Relaxed structures from a DFT study of the 180° domain wall on (010) in polar orthorhombic (Pca21) HfO2

They can include metastable forms and reference structures, such as a clean host or a free molecule. Learned potentials proposed many of the starting structures, and made any amorphous part.

The unit cell (HfO2), relaxed in r2SCAN+rVV10:
{"group": "Pca2_1", "cell": {"a": 5.179, "b": 4.967, "c": 5.076}, "sites": [["Hf", "4a", 0.033, 0.7685, 0.9986], ["O", "4a", 0.1298, 0.5744, 0.633], ["O", "4a", 0.2372, 0.0432, 0.2484]]}

The unit cell (HfO2), relaxed in LDA:
{"group": "Pca2_1", "cell": {"a": 5.13, "b": 4.927, "c": 5.032}, "sites": [["Hf", "4a", 0.0334, 0.7689, 0.9992], ["O", "4a", 0.1296, 0.5749, 0.6338], ["O", "4a", 0.2378, 0.0439, 0.247]]}

The unit cell (HfO2), relaxed in HSE06:
{"group": "Pca2_1", "cell": {"a": 5.193, "b": 4.984, "c": 5.092}, "sites": [["Hf", "4a", 0.0328, 0.7676, 0.9964], ["O", "4a", 0.133, 0.571, 0.6368], ["O", "4a", 0.2349, 0.0402, 0.2467]]}

The unit cell (HfO2), relaxed in r2SCAN:
{"group": "Pca2_1", "cell": {"a": 5.194, "b": 4.98, "c": 5.09}, "sites": [["Hf", "4a", 0.0329, 0.768, 0.9977], ["O", "4a", 0.1314, 0.5724, 0.6349], ["O", "4a", 0.2355, 0.0417, 0.2474]]}

The unit cell (HfO2), relaxed in PBEsol:
{"group": "Pca2_1", "cell": {"a": 5.176, "b": 4.967, "c": 5.075}, "sites": [["Hf", "4a", 0.0333, 0.7685, 0.9986], ["O", "4a", 0.1306, 0.5737, 0.6345], ["O", "4a", 0.2366, 0.0428, 0.2469]]}
